Relaxed structures: Sc2CuGa3

Films of Sc2CuGa3 with (11-20) faces were cut to different thicknesses. Each has the bulk's composition, and bare surfaces. The in-plane lattice was held at the bulk's, and all atoms relaxed.

The (11-20) surface of Sc2CuGa3 (P3m1), 4.2 Å film, relaxed in r2SCAN:
12
Lattice="6.6972 0 0 0 7.3022 0 0 0 15.0994" pbc="T T F"
Ga 1.535 1.34 6.317
Ga 4.984 5.977 6.439
Ga 1.935 6.062 6.357
Cu 5.481 1.136 6.5
Sc 0.067 3.681 6.701
Sc 3.431 3.711 6.791
Sc 3.431 0.06 8.308
Sc 0.067 0.03 8.398
Cu 5.481 4.787 8.599
Ga 4.984 2.326 8.66
Ga 1.935 2.41 8.742
Ga 1.535 4.991 8.782

The (11-20) surface of Sc2CuGa3 (P3m1), 4.2 Å film, relaxed in PBEsol:
12
Lattice="6.5906 0 0 0 7.272 0 0 0 15.0994" pbc="T T F"
Ga 1.541 1.335 6.312
Ga 1.867 6.024 6.351
Ga 4.943 5.959 6.409
Cu 5.342 1.156 6.513
Sc 0.075 3.66 6.723
Sc 3.389 3.681 6.813
Sc 3.389 0.045 8.287
Sc 0.075 0.024 8.377
Cu 5.342 4.792 8.587
Ga 4.943 2.323 8.69
Ga 1.867 2.388 8.749
Ga 1.541 4.971 8.787

The (11-20) surface of Sc2CuGa3 (P3m1), 6.3 Å film, relaxed in r2SCAN:
18
Lattice="6.6972 0 0 0 7.3022 0 0 0 17.1987" pbc="T T F"
Ga 1.363 1.299 6.269
Ga 2.18 6.085 6.278
Ga 4.837 6.011 6.434
Sc 3.443 3.453 6.466
Cu 5.53 1.135 6.645
Sc 0.106 3.866 6.719
Sc 3.486 0.188 8.599
Ga 1.778 2.416 8.599
Ga 5.129 2.483 8.599
Cu 4.761 4.872 8.599
Ga 2.112 4.955 8.599
Sc 0.114 7.108 8.599
Sc 0.106 3.866 10.48
Cu 5.53 1.135 10.554
Sc 3.443 3.453 10.733
Ga 4.837 6.011 10.765
Ga 1.363 1.299 10.929
Ga 2.18 6.085 10.921

The (11-20) surface of Sc2CuGa3 (P3m1), 6.3 Å film, relaxed in PBEsol:
18
Lattice="6.5906 0 0 0 7.272 0 0 0 17.1987" pbc="T T F"
Ga 1.35 1.286 6.271
Ga 2.113 6.046 6.288
Ga 4.773 5.997 6.437
Sc 3.407 3.415 6.507
Cu 5.411 1.143 6.63
Sc 0.113 3.862 6.692
Sc 3.423 0.208 8.599
Ga 1.681 2.407 8.599
Ga 5.136 2.484 8.599
Ga 2.091 4.929 8.599
Cu 4.697 4.862 8.599
Sc 0.104 7.06 8.599
Sc 0.113 3.862 10.506
Cu 5.411 1.143 10.569
Sc 3.407 3.415 10.692
Ga 4.773 5.997 10.762
Ga 1.35 1.286 10.928
Ga 2.113 6.046 10.911

The (11-20) surface of Sc2CuGa3 (P3m1), 8.4 Å film, relaxed in r2SCAN:
24
Lattice="6.6972 0 0 0 7.3022 0 0 0 19.2981" pbc="T T F"
Ga 1.427 1.293 6.232
Ga 2.124 6.075 6.323
Sc 3.413 3.652 6.535
Sc 0.071 3.753 6.513
Ga 4.89 5.971 6.488
Cu 5.492 1.124 6.584
Sc 0.056 7.298 8.509
Sc 3.486 0.007 8.571
Ga 1.997 2.418 8.561
Ga 4.962 2.466 8.565
Ga 1.495 4.901 8.589
Cu 5.452 4.856 8.687
Cu 5.452 1.205 10.611
Ga 1.495 1.25 10.709
Sc 3.486 3.658 10.727
Ga 1.997 6.069 10.737
Ga 4.962 6.118 10.733
Sc 0.056 3.647 10.789
Cu 5.492 4.775 12.714
Sc 3.413 0.001 12.763
Sc 0.071 0.102 12.785
Ga 4.89 2.32 12.81
Ga 2.124 2.424 12.975
Ga 1.427 4.944 13.066

The (11-20) surface of Sc2CuGa3 (P3m1), 8.4 Å film, relaxed in PBEsol:
24
Lattice="6.5906 0 0 0 7.272 0 0 0 19.2981" pbc="T T F"
Ga 1.427 1.279 6.246
Ga 2.051 6.033 6.308
Sc 0.073 3.718 6.532
Ga 4.853 5.959 6.482
Cu 5.351 1.138 6.59
Sc 3.379 3.627 6.555
Sc 0.062 0.005 8.522
Sc 3.426 0.004 8.569
Ga 1.942 2.406 8.566
Ga 4.905 2.461 8.586
Ga 1.493 4.883 8.582
Cu 5.348 4.846 8.673
Cu 5.348 1.21 10.625
Ga 1.493 1.247 10.716
Sc 3.426 3.64 10.729
Ga 1.942 6.042 10.732
Ga 4.905 6.097 10.713
Sc 0.062 3.641 10.776
Cu 5.351 4.774 12.708
Sc 3.379 7.263 12.744
Sc 0.073 0.082 12.766
Ga 4.853 2.323 12.817
Ga 2.051 2.397 12.99
Ga 1.427 4.915 13.052

The (11-20) surface of Sc2CuGa3 (P3m1), 10.5 Å film, relaxed in r2SCAN:
30
Lattice="6.6972 0 0 0 7.3022 0 0 0 21.3975" pbc="T T F"
Ga 1.421 1.282 6.254
Ga 2.136 6.056 6.321
Sc 0.087 3.744 6.507
Ga 4.876 5.971 6.462
Cu 5.497 1.115 6.591
Sc 3.419 3.632 6.552
Sc 3.491 0.036 8.522
Sc 0.029 7.299 8.529
Ga 1.976 2.425 8.574
Ga 4.979 2.461 8.579
Ga 1.506 4.916 8.589
Cu 5.44 4.86 8.645
Ga 1.395 1.21 10.699
Cu 5.446 1.226 10.699
Sc 3.502 3.621 10.699
Sc 0.023 3.664 10.699
Ga 2.148 6.106 10.699
Ga 4.934 6.113 10.699
Ga 1.976 2.425 12.824
Ga 4.979 2.461 12.819
Ga 1.506 4.916 12.809
Cu 5.44 4.86 12.753
Sc 3.491 0.036 12.875
Sc 0.029 7.299 12.869
Cu 5.497 1.115 14.806
Sc 3.419 3.632 14.845
Sc 0.087 3.744 14.89
Ga 4.876 5.971 14.936
Ga 1.421 1.282 15.144
Ga 2.136 6.056 15.076

The (11-20) surface of Sc2CuGa3 (P3m1), 10.5 Å film, relaxed in PBEsol:
30
Lattice="6.5906 0 0 0 7.272 0 0 0 21.3975" pbc="T T F"
Ga 1.414 1.266 6.265
Ga 2.069 6.019 6.318
Sc 0.082 3.712 6.529
Ga 4.834 5.959 6.468
Cu 5.356 1.129 6.598
Sc 3.384 3.608 6.572
Sc 0.036 0.001 8.539
Sc 3.434 0.031 8.536
Ga 1.928 2.412 8.576
Ga 4.924 2.455 8.6
Cu 5.336 4.849 8.644
Ga 1.502 4.895 8.585
Ga 1.385 1.206 10.699
Cu 5.347 1.223 10.699
Sc 3.442 3.607 10.699
Sc 0.036 3.66 10.699
Ga 2.092 6.078 10.699
Ga 4.876 6.092 10.699
Ga 1.928 2.412 12.821
Ga 4.924 2.455 12.798
Cu 5.336 4.849 12.753
Ga 1.502 4.895 12.813
Sc 0.036 0.001 12.859
Sc 3.434 0.031 12.862
Cu 5.356 1.129 14.799
Sc 3.384 3.608 14.826
Sc 0.082 3.712 14.869
Ga 4.834 5.959 14.929
Ga 1.414 1.266 15.133
Ga 2.069 6.019 15.079

The (11-20) surface of Sc2CuGa3 (P3m1), 10.5 Å film, relaxed in r2SCAN+D3(BJ)-ATM:
30
Lattice="6.6567 0 0 0 7.2759 0 0 0 21.3975" pbc="T T F"
Ga 1.418 1.274 6.261
Ga 2.118 6.033 6.327
Sc 0.086 3.73 6.514
Ga 4.851 5.953 6.465
Cu 5.453 1.116 6.597
Sc 3.404 3.613 6.555
Sc 3.47 0.032 8.531
Sc 0.031 7.274 8.536
Ga 1.965 2.415 8.578
Ga 4.948 2.453 8.587
Cu 5.403 4.845 8.648
Ga 1.501 4.897 8.593
Ga 1.391 1.207 10.699
Cu 5.412 1.222 10.699
Sc 3.479 3.609 10.699
Sc 0.025 3.655 10.699
Ga 2.13 6.083 10.699
Ga 4.905 6.092 10.699
Cu 5.403 4.845 12.749
Ga 1.965 2.415 12.819
Ga 4.948 2.453 12.81
Ga 1.501 4.897 12.805
Sc 3.47 0.032 12.867
Sc 0.031 7.274 12.862
Cu 5.453 1.116 14.8
Sc 3.404 3.613 14.842
Sc 0.086 3.73 14.884
Ga 4.851 5.953 14.932
Ga 1.418 1.274 15.136
Ga 2.118 6.033 15.07
